Relaxed surfaces of V2Se (P4/nmm)

Miller indices refer to the conventional cell with roughly a = 3.2 Å, c = 10.0 Å. A slab's termination, or an adsorbate's site, needn't be the most stable one. Unless it was free, the lattice is the bulk crystal's, which may come from another functional.

A (001) slab (4 Se and 8 V atoms), relaxed in r2SCAN+rVV10:
12
Lattice="3.1409 0 0 0 3.1409 0 0 0 30.884" pbc="T T F"
Se 2.356 2.356 7.27
V 0.785 0.785 8.453
V 2.356 2.356 9.912
V 0.785 0.785 11.298
V 2.356 2.356 12.763
Se 0.785 0.785 13.937
Se 2.356 2.356 16.947
V 0.785 0.785 18.121
V 2.356 2.356 19.586
V 0.785 0.785 20.972
V 2.356 2.356 22.431
Se 0.785 0.785 23.614
